Relaxed point defects in MoTa2C3 (P63/mmc)

Each is one defect in a periodic cell, named by the atoms that it adds and removes. Nearby atoms may have rearranged, and its site needn't be the most stable one. Unless it was free, the lattice is the bulk crystal's, which may come from another functional.

O in place of one C atom (C53Mo18OTa36), relaxed in r2SCAN:
108
Lattice="-9.2593 0 0 4.6296 -8.0188 0 0 0 15.7291" pbc="T T T"
C -1.542 -8.017 -0.001
C 1.546 -8.017 -0.001
C -6.173 -5.343 0.006
C -3.082 -5.343 0.006
C 0.002 -5.334 0.009
C -4.627 -2.673 -0.001
C -1.532 -2.677 0.009
C 1.536 -2.677 0.009
C -9.257 -0.002 0.006
Ta -4.627 -6.235 1.267
Ta -1.542 -6.238 1.278
Ta 1.547 -6.238 1.277
Ta -6.167 -3.562 1.277
Ta -3.087 -3.562 1.278
Ta 0.002 -3.563 1.287
Ta -7.712 -0.887 1.277
Ta -4.628 -0.89 1.277
Ta -1.543 -0.887 1.278
C -3.084 -7.126 2.634
C 0.002 -7.126 2.634
C 3.089 -7.126 2.634
C -4.627 -4.454 2.634
C -1.544 -4.455 2.632
C 1.548 -4.455 2.632
C -6.171 -1.781 2.634
C -3.084 -1.781 2.634
C 0.002 -1.777 2.632
Mo -4.628 -8.018 3.932
Mo -6.171 -5.344 3.932
Mo -3.084 -5.344 3.932
Mo 0.002 -5.343 3.931
Mo -7.715 -2.672 3.931
Mo -4.628 -2.671 3.934
Mo -1.54 -2.672 3.931
Mo -6.17 0.001 3.934
Mo -3.085 0.001 3.934
C -3.085 -7.126 5.231
C 0.002 -7.123 5.231
C 3.09 -7.126 5.23
C -4.627 -4.455 5.231
C -1.541 -4.453 5.232
C 1.545 -4.454 5.232
C -6.173 -1.782 5.231
C -3.081 -1.782 5.231
C 0.002 -1.781 5.232
Ta -4.628 -6.236 6.623
Ta -1.546 -6.234 6.581
Ta 1.551 -6.233 6.581
Ta -6.169 -3.568 6.581
Ta -3.085 -3.568 6.581
Ta 0.003 -3.562 6.603
Ta -7.718 -0.886 6.581
Ta -4.627 -0.889 6.624
Ta -1.536 -0.886 6.581
C -3.079 -5.341 7.862
C 0.002 -5.34 7.867
C 3.083 -5.341 7.862
C -4.627 -2.657 7.851
C -1.537 -2.674 7.867
C 1.542 -2.674 7.867
C -6.158 -0.006 7.851
C -3.096 -0.006 7.851
C 0.003 -0.005 7.862
Ta -3.019 -7.164 9.079
Ta 3.025 -7.164 9.078
Ta 0.003 -7.117 9.145
Ta -4.627 -4.38 9.079
Ta -6.178 -1.785 9.145
Ta -3.076 -1.785 9.145
Ta -1.564 -4.467 9.153
Ta 1.57 -4.467 9.153
Ta 0.003 -1.753 9.153
O -4.628 -6.237 10.29
C -1.558 -6.236 10.504
C 1.563 -6.236 10.504
C -6.161 -3.577 10.504
C -3.093 -3.577 10.504
C 0.002 -3.563 10.487
C -7.722 -0.875 10.504
C -4.627 -0.89 10.51
C -1.532 -0.875 10.504
Mo -1.554 -8.009 11.797
Mo 1.559 -8.01 11.797
Mo 0.002 -5.357 11.792
Mo -7.703 -2.665 11.793
Mo -4.627 -2.687 11.797
Mo -1.552 -2.665 11.792
Mo -3.025 -5.31 11.885
Mo 3.029 -5.31 11.885
Mo 0.002 -0.067 11.884
C -4.627 -6.236 13.016
C -1.53 -6.232 13.112
C 1.535 -6.233 13.112
C -6.178 -3.555 13.112
C -3.076 -3.555 13.112
C 0.002 -3.563 13.096
C -7.711 -0.9 13.112
C -4.627 -0.89 13.102
C -1.544 -0.9 13.112
Ta -3.092 -7.122 14.462
Ta 0.002 -7.118 14.461
Ta 3.096 -7.122 14.462
Ta -4.628 -4.462 14.462
Ta -1.543 -4.455 14.459
Ta 1.548 -4.455 14.458
Ta -6.177 -1.784 14.461
Ta -3.077 -1.785 14.461
Ta 0.003 -1.778 14.458
